Relaxed structures from a DFT study of interstitial In inside the layer in free-standing monolayer InSe

They can include metastable forms and reference structures, such as a clean host or a free molecule. Learned potentials proposed many of the starting structures, and made any amorphous part.

A slab (In73Se72, net moment 1 μB), relaxed in HSE06:
145
Lattice="24.2335 0 0 -12.1167 20.9868 0 0 0 21" pbc="T T F"
Se 12.232 16.223 7.728
Se 7.985 16.267 7.736
Se 10.068 19.97 7.724
Se 4.027 2.321 7.822
Se 8.068 2.323 7.82
Se 12.11 2.329 7.819
Se 16.155 2.35 7.827
Se -0.008 2.36 7.838
Se 20.187 2.381 7.805
Se -2.012 5.844 7.831
Se 2.024 5.834 7.815
Se 6.054 5.815 7.82
Se 10.094 5.821 7.819
Se 14.134 5.825 7.807
Se 18.182 5.845 7.815
Se -4.022 9.333 7.817
Se 0.012 9.334 7.815
Se 4.045 9.319 7.821
Se 8.074 9.312 7.821
Se 12.136 9.314 7.827
Se 16.174 9.322 7.817
Se -6.039 12.82 7.832
Se -2.005 12.827 7.813
Se 2.03 12.828 7.824
Se 6.043 12.8 7.783
Se 14.179 12.791 7.795
Se -8.054 16.298 7.836
Se -4.03 16.321 7.814
Se -0.002 16.328 7.82
Se 4.012 16.317 7.787
Se -10.114 19.811 7.823
Se -6.071 19.812 7.822
Se -2.031 19.82 7.82
Se 2.008 19.822 7.823
Se 10.134 12.796 7.862
Se 6.054 19.864 7.859
In 10.115 17.501 8.669
In -0.006 0.018 9.071
In 12.103 -0.002 9.074
In 16.123 0.023 9.086
In 20.164 0.065 9.135
In 2.023 3.51 9.08
In 6.048 3.484 9.076
In 10.087 3.49 9.073
In 14.126 3.502 9.072
In 18.176 3.52 9.076
In 22.196 3.516 9.089
In -4.034 7.008 9.076
In 0.013 7.007 9.074
In 4.042 6.99 9.075
In 8.072 6.98 9.075
In 12.119 6.98 9.072
In 16.153 6.99 9.061
In 10.102 10.447 9.084
In -6.042 10.486 9.076
In -2.004 10.499 9.072
In 2.031 10.495 9.071
In 6.059 10.494 9.071
In 14.159 10.485 9.075
In 12.164 13.925 9.134
In -4.019 13.993 9.072
In 0.01 13.996 9.07
In 4.06 13.998 9.06
In 8.081 13.955 9.057
In 16.163 13.962 9.087
In -10.079 17.474 9.07
In -6.043 17.482 9.079
In -2.02 17.49 9.075
In 2.021 17.486 9.072
In 6.032 17.507 9.055
In -8.091 20.977 9.079
In -4.053 20.98 9.075
In 10.386 15.908 11.145
In 8.913 18.512 11.17
In 12.092 -0.002 11.873
In 16.107 0.032 11.88
In 24.169 0.007 11.873
In 2.017 3.506 11.876
In 6.039 3.475 11.875
In 10.081 3.486 11.872
In 14.115 3.503 11.871
In -2.02 3.556 11.894
In 18.138 3.579 11.878
In -4.032 7.019 11.876
In 0.023 7.019 11.871
In 4.04 6.984 11.873
In 8.066 6.972 11.874
In 12.114 6.97 11.87
In 16.149 6.987 11.856
In 10.103 10.43 11.878
In 14.192 10.42 11.877
In -6.031 10.483 11.875
In -1.998 10.503 11.871
In 2.034 10.496 11.868
In 6.055 10.474 11.875
In 8.015 13.883 11.855
In -8.026 13.956 11.893
In -4.002 13.995 11.87
In 0.012 13.998 11.867
In 4.046 13.992 11.869
In 14.111 17.425 11.87
In -6.051 17.478 11.876
In -2.026 17.491 11.873
In 2.004 17.491 11.875
In 5.948 17.491 11.853
In -8.12 20.96 11.878
In -4.065 20.977 11.875
In 20.1 0.325 11.982
In 12.367 13.737 11.982
Se 8.133 16.35 12.94
Se 4.019 2.31 13.129
Se 8.063 2.32 13.129
Se 12.103 2.329 13.127
Se -0.007 2.351 13.119
Se 16.142 2.364 13.131
Se 2.022 5.834 13.135
Se 6.05 5.807 13.129
Se 10.091 5.816 13.127
Se 14.136 5.826 13.13
Se -2 5.884 13.136
Se 18.166 5.886 13.14
Se -4.01 9.341 13.136
Se 0.019 9.344 13.131
Se 4.039 9.314 13.129
Se 8.068 9.298 13.134
Se 12.141 9.296 13.128
Se 16.203 9.286 13.137
Se -5.998 12.811 13.133
Se -1.993 12.829 13.131
Se 2.029 12.829 13.119
Se 10.122 12.771 13.094
Se 12.193 16.152 13.125
Se -8.063 16.302 13.117
Se -4.031 16.319 13.135
Se -0.008 16.325 13.129
Se -10.158 19.783 13.096
Se -6.085 19.809 13.128
Se -2.041 19.82 13.129
Se 1.991 19.823 13.133
Se 6.024 19.865 13.102
Se 9.995 19.975 13.142
Se 6.019 12.787 13.178
Se 3.996 16.308 13.169
Se 20.154 2.579 13.268
Se 14.338 12.66 13.276

A slab (In73Se72, charge -1), relaxed in HSE06:
145
Lattice="24.2335 0 0 -12.1167 20.9868 0 0 0 21" pbc="T T F"
Se 12.272 16.173 7.684
Se 10.045 20.031 7.685
Se 4.017 2.321 7.821
Se 8.062 2.322 7.822
Se 12.105 2.329 7.828
Se -0.015 2.387 7.832
Se 16.149 2.358 7.845
Se 20.17 2.393 7.792
Se -2.018 5.85 7.848
Se 2.022 5.846 7.817
Se 6.048 5.815 7.823
Se 10.089 5.82 7.828
Se 14.132 5.827 7.82
Se 18.176 5.849 7.836
Se -4.024 9.336 7.833
Se 0.011 9.34 7.823
Se 4.048 9.326 7.83
Se 8.07 9.311 7.832
Se 12.137 9.308 7.844
Se 16.173 9.318 7.836
Se -6.04 12.816 7.848
Se -2.003 12.828 7.822
Se 2.036 12.834 7.839
Se 6.041 12.806 7.766
Se 14.179 12.773 7.79
Se -8.037 16.283 7.831
Se -4.023 16.317 7.817
Se 0.003 16.331 7.83
Se 4.013 16.316 7.765
Se 8.033 16.297 7.789
Se -10.126 19.805 7.807
Se -6.078 19.807 7.821
Se -2.037 19.819 7.824
Se 2.002 19.822 7.833
Se 10.131 12.778 7.855
Se 6.035 19.873 7.857
In 10.228 17.565 8.722
In 24.202 0.026 9.045
In 14.143 17.449 9.044
In 16.123 0.022 9.097
In 2.012 3.517 9.079
In 6.036 3.482 9.075
In 10.081 3.488 9.078
In 14.122 3.504 9.085
In 18.186 3.515 9.091
In 22.17 3.505 9.092
In -4.039 7.009 9.093
In 0.01 7.011 9.081
In 4.039 6.999 9.079
In 8.065 6.983 9.08
In 12.115 6.98 9.085
In 16.149 6.992 9.08
In -6.046 10.486 9.093
In -2.004 10.502 9.083
In 2.033 10.502 9.078
In 6.062 10.524 9.075
In 10.101 10.454 9.096
In 14.157 10.494 9.091
In 16.14 13.949 9.091
In -4.02 13.992 9.081
In 0.014 13.999 9.078
In 4.083 14.016 9.06
In 8.096 13.973 9.069
In -6.045 17.473 9.079
In -2.017 17.488 9.08
In 2.047 17.477 9.075
In 6.051 17.512 9.068
In -8.113 20.966 9.068
In -4.064 20.975 9.075
In -0.017 20.981 9.08
In 20.151 0.049 9.156
In 12.138 13.928 9.154
In 10.344 15.862 11.083
In 8.817 18.515 11.088
In 14.089 17.413 11.844
In 12.028 20.984 11.846
In 16.103 0.041 11.89
In -2.041 3.548 11.903
In 2.002 3.506 11.874
In 6.027 3.472 11.874
In 10.074 3.485 11.877
In 14.114 3.508 11.881
In 18.15 3.578 11.897
In -4.034 7.022 11.892
In 0.022 7.025 11.878
In 4.036 6.99 11.877
In 8.059 6.973 11.878
In 12.114 6.971 11.881
In 16.147 6.991 11.874
In 10.106 10.428 11.889
In 14.193 10.433 11.896
In -6.034 10.485 11.892
In -1.996 10.507 11.882
In 2.037 10.505 11.875
In 6.056 10.502 11.882
In -8.045 13.948 11.902
In 8.047 13.884 11.857
In -4.002 13.996 11.878
In 0.018 14.001 11.874
In 4.075 14.012 11.876
In -6.06 17.47 11.874
In -2.026 17.49 11.877
In 2.026 17.483 11.882
In 5.952 17.517 11.856
In -8.143 20.949 11.867
In -4.077 20.972 11.874
In -0.029 20.982 11.878
In 20.095 0.349 11.984
In 12.371 13.73 11.982
Se 8.128 16.353 12.919
Se -0.014 2.348 13.108
Se 4.007 2.303 13.119
Se 8.053 2.317 13.128
Se 12.096 2.328 13.132
Se 16.135 2.377 13.141
Se 2.022 5.835 13.138
Se 6.042 5.802 13.131
Se 10.084 5.813 13.131
Se 14.132 5.827 13.145
Se -1.997 5.888 13.14
Se -4.007 9.346 13.149
Se 0.022 9.35 13.14
Se 4.041 9.317 13.13
Se 8.059 9.294 13.135
Se 12.145 9.288 13.14
Se 10.136 12.742 13.117
Se -5.997 12.816 13.14
Se -1.989 12.834 13.14
Se 2.04 12.838 13.117
Se 12.182 16.148 13.087
Se -8.071 16.302 13.107
Se -4.033 16.322 13.139
Se -0.008 16.33 13.13
Se -10.177 19.775 13.073
Se -6.099 19.808 13.119
Se -2.052 19.821 13.131
Se 1.981 19.822 13.135
Se 6.004 19.896 13.119
Se 9.979 19.967 13.091
Se 18.164 5.894 13.157
Se 16.206 9.286 13.156
Se 6.026 12.795 13.2
Se 3.997 16.311 13.2
Se 20.152 2.605 13.316
Se 14.352 12.652 13.316

A slab (In73Se72, charge -1), relaxed in HSE06:
145
Lattice="24.2335 0 0 -12.1167 20.9868 0 0 0 21" pbc="T T F"
Se 12.276 16.176 7.68
Se 10.05 20.034 7.676
Se 4.02 2.323 7.822
Se 8.064 2.325 7.825
Se 12.108 2.331 7.829
Se -0.012 2.39 7.838
Se 16.153 2.362 7.846
Se 20.175 2.387 7.795
Se 2.026 5.848 7.818
Se 6.051 5.817 7.826
Se 10.092 5.823 7.83
Se 14.134 5.829 7.819
Se 18.18 5.849 7.837
Se -2.016 5.85 7.85
Se -4.022 9.338 7.833
Se 0.014 9.342 7.824
Se 4.052 9.33 7.833
Se 8.072 9.313 7.834
Se 12.14 9.312 7.846
Se 16.175 9.321 7.837
Se -6.038 12.819 7.85
Se -2 12.831 7.824
Se 2.039 12.836 7.84
Se 6.046 12.811 7.77
Se 14.176 12.779 7.797
Se -8.035 16.284 7.836
Se -4.02 16.32 7.819
Se 0.008 16.334 7.832
Se 4.02 16.319 7.771
Se 8.042 16.304 7.786
Se -10.125 19.806 7.81
Se -6.076 19.809 7.823
Se -2.035 19.822 7.825
Se 2.004 19.824 7.832
Se 10.132 12.78 7.857
Se 6.036 19.874 7.855
In 10.238 17.573 8.718
In 24.202 0.027 9.045
In 14.144 17.45 9.045
In 16.126 0.025 9.095
In 2.016 3.521 9.081
In 6.038 3.483 9.077
In 10.084 3.491 9.078
In 14.125 3.507 9.085
In 18.194 3.514 9.092
In 22.169 3.505 9.095
In -4.036 7.012 9.094
In 0.013 7.013 9.081
In 4.042 7.001 9.081
In 8.067 6.985 9.082
In 12.118 6.983 9.086
In 16.152 6.993 9.079
In -6.043 10.489 9.094
In -2.001 10.505 9.083
In 2.036 10.504 9.079
In 6.066 10.527 9.078
In 10.103 10.455 9.098
In 14.16 10.499 9.094
In -4.018 13.995 9.082
In 0.018 14.001 9.079
In 4.085 14.017 9.063
In 8.101 13.982 9.069
In 16.141 13.951 9.096
In -6.042 17.475 9.081
In -2.013 17.49 9.081
In 2.052 17.48 9.077
In 6.061 17.515 9.068
In -8.112 20.968 9.07
In -4.062 20.977 9.076
In -0.014 20.984 9.081
In 20.154 0.036 9.16
In 12.133 13.936 9.159
In 10.355 15.869 11.08
In 8.83 18.524 11.086
In 14.087 17.413 11.845
In 12.024 20.983 11.846
In 16.107 0.04 11.887
In 2.006 3.509 11.876
In 6.028 3.473 11.875
In 10.078 3.486 11.877
In 14.116 3.51 11.881
In -2.04 3.552 11.906
In 18.156 3.583 11.897
In -4.031 7.025 11.893
In 0.025 7.028 11.878
In 4.039 6.992 11.878
In 8.062 6.974 11.88
In 12.117 6.974 11.882
In 16.15 6.993 11.873
In 10.107 10.431 11.891
In 14.197 10.435 11.899
In -6.03 10.487 11.893
In -1.993 10.509 11.883
In 2.04 10.507 11.875
In 6.06 10.504 11.885
In -8.042 13.948 11.906
In 8.047 13.89 11.856
In -3.999 13.998 11.879
In 0.022 14.003 11.875
In 4.076 14.012 11.879
In -6.057 17.472 11.876
In -2.022 17.491 11.878
In 2.029 17.486 11.883
In 5.958 17.515 11.855
In -8.142 20.95 11.869
In -4.076 20.974 11.875
In -0.026 20.984 11.879
In 20.095 0.364 11.984
In 12.378 13.727 11.985
Se 8.142 16.36 12.917
Se -0.012 2.349 13.106
Se 4.009 2.304 13.122
Se 8.056 2.32 13.128
Se 12.099 2.33 13.132
Se 16.14 2.377 13.138
Se 2.024 5.838 13.14
Se 6.045 5.803 13.132
Se 10.087 5.815 13.132
Se 14.135 5.829 13.145
Se -1.993 5.892 13.142
Se 4.045 9.32 13.132
Se 8.062 9.295 13.138
Se 12.147 9.291 13.141
Se 0.026 9.352 13.14
Se 10.134 12.747 13.114
Se -5.992 12.818 13.142
Se -1.986 12.836 13.141
Se 2.042 12.839 13.12
Se 12.183 16.145 13.092
Se -8.07 16.305 13.108
Se -4.03 16.324 13.14
Se -0.004 16.332 13.131
Se -10.178 19.775 13.073
Se -6.098 19.81 13.122
Se -2.049 19.823 13.132
Se 1.985 19.825 13.136
Se 6.01 19.894 13.113
Se 9.974 19.972 13.096
Se 18.167 5.898 13.157
Se -4.003 9.349 13.151
Se 16.209 9.287 13.157
Se 6.029 12.798 13.203
Se 4.002 16.312 13.199
Se 20.154 2.615 13.324
Se 14.358 12.651 13.323

A slab (In73Se72, charge +2, net moment 1 μB), relaxed in rev-vdW-DF2:
145
Lattice="24.2958 0 0 -12.1479 21.0408 0 0 0 21" pbc="T T F"
Se -2.043 6.071 7.704
Se -9.94 19.743 7.706
Se 4.039 2.316 7.782
Se 8.088 2.334 7.8
Se 12.128 2.339 7.802
Se 16.154 2.35 7.781
Se 20.175 2.383 7.797
Se 2.001 5.847 7.782
Se 6.055 5.834 7.808
Se 10.108 5.841 7.799
Se 14.154 5.852 7.799
Se 18.206 5.877 7.811
Se 4.041 9.344 7.8
Se 8.088 9.339 7.799
Se 12.136 9.344 7.798
Se -4.066 9.419 7.79
Se 0.008 9.395 7.808
Se 16.187 9.363 7.8
Se 6.065 12.839 7.802
Se 10.121 12.838 7.799
Se 14.177 12.843 7.799
Se -6.063 12.865 7.794
Se -2.015 12.878 7.801
Se 2.032 12.874 7.799
Se -8.049 16.317 7.789
Se 8.087 16.32 7.781
Se 12.168 16.334 7.811
Se -4.027 16.364 7.801
Se 0.013 16.373 7.802
Se 4.045 16.362 7.79
Se 10.125 19.783 7.791
Se -6.033 19.857 7.808
Se -2.008 19.87 7.799
Se 2.021 19.87 7.79
Se 6.044 19.853 7.864
Se -0.081 2.293 8.099
In 22.053 3.845 8.98
In 12.325 20.683 8.979
In 8.092 21.034 9.017
In 4.127 -0.001 9.095
In 8.136 0.005 9.097
In 12.148 0.006 9.095
In 16.133 0.033 9.098
In 2.095 3.548 9.106
In 6.073 3.5 9.093
In 10.106 3.513 9.096
In 14.128 3.525 9.095
In 18.115 3.549 9.096
In 4.044 7.016 9.093
In 8.089 7.008 9.096
In 12.124 7.014 9.096
In 16.154 7.039 9.096
In -4.116 7.126 9.093
In 0.04 7.083 9.095
In 6.071 10.502 9.096
In 10.112 10.498 9.096
In 14.152 10.508 9.097
In 18.192 10.549 9.098
In -2.027 10.558 9.098
In 2.048 10.551 9.097
In -4.042 14.032 9.098
In 0.011 14.04 9.098
In 4.055 14.024 9.095
In 8.092 13.979 9.095
In 12.149 13.976 9.096
In 16.207 13.987 9.098
In 10.106 17.419 9.096
In 14.236 17.419 9.094
In -6.043 17.514 9.098
In -2.008 17.537 9.098
In 2.029 17.536 9.096
In 6.07 17.461 9.098
In 22.674 1.403 10.497
In 4.126 0 11.905
In 8.136 0.005 11.904
In 12.149 0.006 11.906
In 16.134 0.033 11.9
In 2.095 3.548 11.891
In 6.073 3.5 11.907
In 10.107 3.513 11.904
In 14.129 3.524 11.905
In 18.115 3.549 11.901
In 4.044 7.016 11.907
In 8.089 7.008 11.905
In 12.124 7.014 11.905
In 16.154 7.039 11.905
In -4.115 7.124 11.908
In 0.04 7.082 11.905
In 6.071 10.502 11.905
In 10.112 10.498 11.905
In 14.152 10.508 11.906
In 18.192 10.549 11.906
In -2.026 10.558 11.905
In 2.048 10.551 11.905
In -4.042 14.032 11.906
In 0.011 14.04 11.905
In 4.055 14.025 11.906
In 8.092 13.979 11.905
In 12.148 13.977 11.905
In 16.207 13.987 11.906
In 10.106 17.42 11.901
In 14.235 17.421 11.907
In -6.043 17.514 11.905
In -2.008 17.537 11.905
In 2.029 17.536 11.905
In 6.071 17.461 11.9
In 22.055 3.846 12.015
In 12.326 20.685 12.016
In 8.092 21.034 11.974
Se -0.081 2.293 12.897
Se 6.046 19.855 13.132
Se 4.038 2.317 13.217
Se 8.087 2.335 13.201
Se 12.128 2.339 13.199
Se 16.155 2.349 13.217
Se 20.177 2.381 13.197
Se 2.001 5.846 13.217
Se 6.055 5.833 13.192
Se 10.107 5.841 13.202
Se 14.154 5.851 13.202
Se 18.206 5.875 13.189
Se 4.041 9.343 13.201
Se 8.088 9.339 13.202
Se 12.136 9.344 13.204
Se -4.066 9.417 13.212
Se 0.009 9.394 13.193
Se 16.186 9.362 13.203
Se 6.065 12.84 13.199
Se 10.12 12.838 13.202
Se 14.176 12.843 13.203
Se -6.063 12.864 13.21
Se -2.014 12.878 13.203
Se 2.033 12.874 13.203
Se -8.051 16.318 13.213
Se 8.087 16.321 13.217
Se 12.166 16.336 13.189
Se -4.028 16.365 13.202
Se 0.014 16.373 13.201
Se 4.047 16.363 13.21
Se 10.125 19.785 13.202
Se -6.034 19.859 13.193
Se -2.007 19.871 13.203
Se 2.023 19.871 13.21
Se -2.042 6.069 13.296
Se -9.942 19.745 13.294

A slab (In129Se128, charge +2, net moment 1 μB), relaxed in r2SCAN+rVV10:
257
Lattice="32.0571 0 0 -16.0285 27.7622 0 0 0 21" pbc="T T F"
Se -2.029 6.011 7.735
Se -13.845 26.471 7.737
Se 3.998 2.286 7.804
Se 8.01 2.306 7.828
Se 12.015 2.311 7.828
Se 16.017 2.314 7.826
Se 20.015 2.316 7.828
Se 23.997 2.327 7.809
Se 27.97 2.357 7.808
Se 1.976 5.79 7.805
Se 5.99 5.772 7.839
Se 10.004 5.779 7.826
Se 14.012 5.781 7.827
Se 18.017 5.786 7.827
Se 22.019 5.797 7.826
Se 26.028 5.822 7.846
Se 8.003 9.245 7.826
Se 12.01 9.247 7.826
Se -4.036 9.342 7.815
Se 0.003 9.303 7.837
Se 3.999 9.255 7.828
Se 16.016 9.251 7.826
Se 20.021 9.26 7.826
Se 24.025 9.279 7.824
Se 2.009 12.749 7.821
Se 6.005 12.72 7.828
Se 10.009 12.714 7.827
Se 14.015 12.715 7.826
Se 18.023 12.719 7.825
Se 22.031 12.732 7.826
Se -6.021 12.761 7.82
Se -2.001 12.757 7.826
Se -8.007 16.199 7.821
Se -4 16.209 7.826
Se 0.008 16.211 7.826
Se 4.012 16.204 7.826
Se 8.009 16.184 7.826
Se 12.015 16.18 7.827
Se 16.026 16.179 7.826
Se 20.039 16.184 7.826
Se -9.991 19.638 7.82
Se 10.009 19.645 7.828
Se 14.027 19.641 7.826
Se 18.046 19.637 7.824
Se -5.994 19.664 7.826
Se -1.992 19.672 7.826
Se 2.012 19.673 7.826
Se 6.014 19.666 7.828
Se -11.959 23.065 7.814
Se -7.985 23.121 7.826
Se -3.989 23.134 7.826
Se 0.011 23.139 7.826
Se 4.015 23.14 7.83
Se 8.012 23.133 7.822
Se 12.008 23.087 7.809
Se 16.052 23.101 7.847
Se 14.019 26.509 7.802
Se -9.975 26.584 7.837
Se -5.987 26.598 7.821
Se -1.993 26.605 7.826
Se 2.007 26.608 7.828
Se 6.008 26.606 7.822
Se 10.014 26.603 7.9
Se -0.088 2.264 8.185
In 29.783 3.819 8.999
In 16.188 27.35 8.999
In 12.04 0 9.106
In 16.03 0.004 9.106
In 20.023 0.004 9.106
In 23.986 0.029 9.111
In 28.072 0.01 9.05
In 2.099 3.525 9.12
In 6.019 3.459 9.102
In 10.022 3.472 9.105
In 14.017 3.473 9.106
In 18.006 3.477 9.106
In 21.988 3.492 9.106
In 25.933 3.512 9.108
In 8.014 6.94 9.106
In 12.012 6.939 9.105
In 16.01 6.942 9.105
In 0.035 7.015 9.106
In 4.003 6.954 9.103
In 20.004 6.954 9.106
In 23.99 6.983 9.107
In -4.081 7.076 9.104
In 6.015 10.413 9.106
In 10.012 10.403 9.105
In 14.013 10.403 9.105
In 18.012 10.41 9.105
In 22.01 10.428 9.106
In -2.012 10.466 9.107
In 2.026 10.458 9.107
In 26 10.473 9.106
In -4.013 13.907 9.106
In 0.009 13.909 9.106
In 4.016 13.898 9.106
In 8.012 13.873 9.106
In 12.014 13.865 9.106
In 16.018 13.864 9.106
In 20.022 13.873 9.106
In 24.027 13.898 9.106
In 10.011 17.325 9.107
In 14.021 17.317 9.106
In 18.032 17.317 9.106
In 22.046 17.329 9.106
In -6.006 17.354 9.106
In -1.996 17.364 9.106
In 2.012 17.363 9.106
In 6.015 17.35 9.106
In -7.995 20.804 9.106
In -3.992 20.822 9.106
In 0.009 20.827 9.106
In 4.01 20.823 9.107
In 8.011 20.809 9.106
In 12.014 20.765 9.106
In 16.04 20.755 9.107
In 20.066 20.751 9.106
In -13.943 24.16 9.103
In 10.014 24.227 9.111
In 14.003 24.172 9.107
In -9.975 24.257 9.107
In -5.983 24.287 9.106
In -1.989 24.293 9.106
In 2.006 24.294 9.107
In 6.007 24.29 9.107
In -11.942 27.755 9.106
In -7.963 27.758 9.107
In 30.547 1.441 10.5
In 12.04 0 11.892
In 16.03 0.004 11.893
In 20.023 0.004 11.894
In 23.986 0.029 11.89
In 2.1 3.525 11.879
In 6.02 3.459 11.896
In 10.022 3.472 11.892
In 14.017 3.473 11.892
In 18.006 3.478 11.892
In 21.988 3.492 11.894
In 25.933 3.513 11.893
In 8.014 6.94 11.892
In 12.012 6.939 11.892
In 16.01 6.942 11.892
In 0.035 7.015 11.893
In 4.004 6.955 11.896
In 20.004 6.954 11.893
In 23.99 6.983 11.893
In -4.081 7.076 11.896
In 6.015 10.413 11.892
In 10.012 10.404 11.893
In 14.012 10.403 11.892
In 18.012 10.41 11.892
In 22.01 10.428 11.892
In -2.012 10.466 11.891
In 2.026 10.458 11.891
In 26 10.473 11.892
In -4.013 13.907 11.892
In 0.009 13.909 11.892
In 4.016 13.898 11.892
In 8.012 13.873 11.893
In 12.014 13.864 11.893
In 16.018 13.864 11.893
In 20.021 13.873 11.892
In 24.026 13.898 11.892
In 10.011 17.325 11.893
In 14.021 17.317 11.893
In 18.032 17.317 11.893
In 22.046 17.329 11.892
In -6.006 17.354 11.892
In -1.996 17.364 11.892
In 2.012 17.363 11.892
In 6.015 17.35 11.893
In -7.995 20.804 11.892
In -3.993 20.822 11.892
In 0.009 20.827 11.893
In 4.01 20.823 11.893
In 8.011 20.809 11.895
In 12.014 20.765 11.894
In 16.04 20.754 11.893
In 20.066 20.751 11.892
In -13.943 24.16 11.896
In 10.014 24.228 11.89
In 14.003 24.172 11.893
In -9.975 24.257 11.892
In -5.983 24.287 11.892
In -1.989 24.293 11.893
In 2.006 24.294 11.893
In 6.007 24.29 11.894
In -11.941 27.755 11.893
In -7.963 27.758 11.891
In 28.072 0.01 11.951
In 29.784 3.819 12.002
In 16.188 27.351 12.003
Se -0.087 2.264 12.816
Se 10.014 26.603 13.101
Se 3.998 2.286 13.195
Se 8.01 2.306 13.17
Se 12.015 2.311 13.17
Se 16.017 2.314 13.173
Se 20.014 2.317 13.172
Se 23.996 2.327 13.192
Se 27.97 2.357 13.193
Se 1.977 5.79 13.194
Se 5.991 5.772 13.159
Se 10.005 5.779 13.172
Se 14.011 5.782 13.171
Se 18.017 5.786 13.172
Se 22.019 5.798 13.173
Se 26.028 5.822 13.155
Se 8.004 9.245 13.172
Se 12.01 9.247 13.171
Se -4.036 9.343 13.184
Se 0.003 9.303 13.161
Se 3.999 9.255 13.17
Se 16.016 9.251 13.172
Se 20.021 9.26 13.172
Se 24.025 9.28 13.175
Se 2.008 12.749 13.177
Se 6.005 12.72 13.17
Se 10.009 12.713 13.171
Se 14.016 12.714 13.172
Se 18.023 12.719 13.173
Se 22.031 12.732 13.172
Se -6.021 12.762 13.178
Se -2.002 12.758 13.172
Se -8.007 16.199 13.177
Se -4 16.209 13.172
Se 0.007 16.211 13.172
Se 4.012 16.204 13.173
Se 8.009 16.184 13.173
Se 12.015 16.18 13.172
Se 16.026 16.179 13.173
Se 20.039 16.184 13.172
Se -9.991 19.638 13.178
Se 10.009 19.644 13.172
Se 14.027 19.64 13.173
Se 18.046 19.636 13.175
Se -5.995 19.664 13.172
Se -1.992 19.672 13.172
Se 2.012 19.673 13.173
Se 6.013 19.666 13.172
Se -11.959 23.065 13.185
Se -7.985 23.121 13.172
Se -3.99 23.134 13.172
Se 0.011 23.139 13.172
Se 4.015 23.14 13.17
Se 8.012 23.132 13.179
Se 12.008 23.087 13.192
Se 16.052 23.1 13.153
Se 14.019 26.509 13.199
Se -9.975 26.584 13.161
Se -5.987 26.598 13.177
Se -1.993 26.605 13.172
Se 2.006 26.608 13.171
Se 6.008 26.606 13.179
Se -2.029 6.011 13.265
Se -13.844 26.471 13.263

A slab (In73Se72, charge +1), relaxed in rev-vdW-DF2:
145
Lattice="24.2958 0 0 -12.1479 21.0408 0 0 0 21" pbc="T T F"
Se -2.024 5.985 7.677
Se -9.996 19.798 7.676
Se 5.948 19.799 7.677
Se 0.02 2.347 7.841
Se 4.074 2.32 7.773
Se 8.108 2.339 7.777
Se 12.141 2.339 7.777
Se 16.174 2.32 7.774
Se 20.228 2.349 7.839
Se 6.074 5.844 7.784
Se 10.124 5.846 7.78
Se 14.174 5.843 7.785
Se 2.023 5.872 7.774
Se 18.225 5.872 7.774
Se 8.101 9.349 7.78
Se 12.147 9.349 7.78
Se -4.056 9.378 7.789
Se 0.008 9.378 7.788
Se 4.056 9.356 7.777
Se 16.192 9.356 7.778
Se 6.073 12.849 7.777
Se 14.175 12.849 7.777
Se -6.068 12.859 7.769
Se -2.024 12.865 7.779
Se 2.02 12.86 7.77
Se 10.124 12.858 7.785
Se -8.076 16.343 7.787
Se 4.029 16.343 7.787
Se -4.041 16.359 7.779
Se -0.006 16.359 7.779
Se 8.073 16.352 7.774
Se 12.174 16.351 7.772
Se 10.124 19.848 7.839
Se -6.043 19.862 7.786
Se -2.023 19.864 7.769
Se 1.996 19.863 7.786
In -2.024 3.706 8.973
In -11.971 20.937 8.969
In 7.925 20.94 8.967
In 8.123 0.006 9.07
In 12.126 0.006 9.071
In 2.086 3.54 9.057
In 6.092 3.508 9.072
In 10.124 3.514 9.074
In 14.156 3.507 9.073
In 18.162 3.54 9.059
In 4.06 7.027 9.073
In 8.103 7.014 9.073
In 12.145 7.015 9.073
In 16.188 7.027 9.073
In -4.058 7.051 9.071
In 0.01 7.052 9.071
In -2.024 10.54 9.077
In 2.043 10.535 9.071
In 6.082 10.515 9.074
In 10.124 10.515 9.073
In 14.166 10.515 9.074
In 18.204 10.536 9.072
In -4.05 14.025 9.073
In 0.002 14.025 9.073
In 4.045 14.002 9.071
In 8.092 14.01 9.072
In 12.156 14.01 9.072
In 16.204 14.002 9.071
In -10.093 17.502 9.069
In -6.055 17.523 9.075
In -2.024 17.533 9.073
In 2.007 17.523 9.076
In 6.045 17.503 9.07
In 10.125 17.463 9.057
In -8.056 21.028 9.069
In 4.008 21.029 9.071
In 22.271 1.167 10.683
In 2.075 3.534 11.85
In 8.13 0.007 11.875
In 12.118 0.008 11.875
In 6.089 3.508 11.88
In 10.124 3.515 11.881
In 14.16 3.508 11.881
In 18.174 3.535 11.853
In -2.023 3.893 11.895
In 4.059 7.023 11.881
In 8.102 7.015 11.881
In 12.145 7.015 11.881
In 16.19 7.023 11.882
In -4.069 7.077 11.89
In 0.021 7.078 11.89
In -2.024 10.545 11.881
In 2.048 10.541 11.875
In 6.083 10.515 11.881
In 10.124 10.516 11.881
In 14.165 10.515 11.882
In 18.2 10.542 11.876
In -4.05 14.025 11.881
In 0.002 14.025 11.881
In 4.042 13.995 11.875
In 8.095 14.014 11.88
In 12.154 14.014 11.881
In 16.206 13.995 11.875
In -10.076 17.48 11.888
In -6.051 17.52 11.88
In -2.024 17.533 11.88
In 2.003 17.52 11.88
In 6.028 17.481 11.89
In 10.125 17.478 11.85
In -11.809 20.845 11.888
In 7.759 20.844 11.89
In -8.028 21.025 11.888
In 3.98 21.026 11.89
Se -0.03 2.317 12.976
Se 20.279 2.317 12.978
Se 10.124 19.911 12.974
Se 4.054 2.327 13.165
Se 8.105 2.338 13.174
Se 12.144 2.338 13.175
Se 16.193 2.328 13.168
Se 6.073 5.843 13.17
Se 10.124 5.847 13.175
Se 14.175 5.843 13.17
Se 2.019 5.852 13.167
Se 18.229 5.853 13.169
Se 8.102 9.349 13.175
Se 12.146 9.349 13.175
Se -4.065 9.397 13.173
Se 0.017 9.397 13.173
Se 4.054 9.355 13.175
Se 16.194 9.355 13.175
Se -6.069 12.86 13.183
Se -2.024 12.869 13.178
Se 2.021 12.86 13.183
Se 6.074 12.853 13.174
Se 10.124 12.859 13.169
Se 14.175 12.852 13.174
Se -8.065 16.327 13.172
Se 4.017 16.327 13.173
Se -4.038 16.358 13.177
Se -0.01 16.358 13.177
Se 8.09 16.366 13.166
Se 12.159 16.366 13.167
Se -6.024 19.86 13.174
Se -2.024 19.866 13.182
Se 1.976 19.86 13.174
Se -2.024 6.062 13.324
Se -9.932 19.761 13.32
Se 5.883 19.761 13.323
